Relaxed crystal structures

Ag2MnV2O7 (P-421m), relaxed in r2SCAN+U:
{"group": "P-42_1m", "cell": {"a": 8.586, "c": 4.946}, "sites": [["Ag", "4e", 0.1403, 0.6403, 0.3969], ["Mn", "2a", 0, 0, 0], ["V", "4e", 0.3596, 0.8596, 0.1112], ["O", "2c", 0, 0.5, 0.7568], ["O", "4e", 0.371, 0.871, 0.7775], ["O", "8f", 0.0926, 0.176, 0.7843]]}
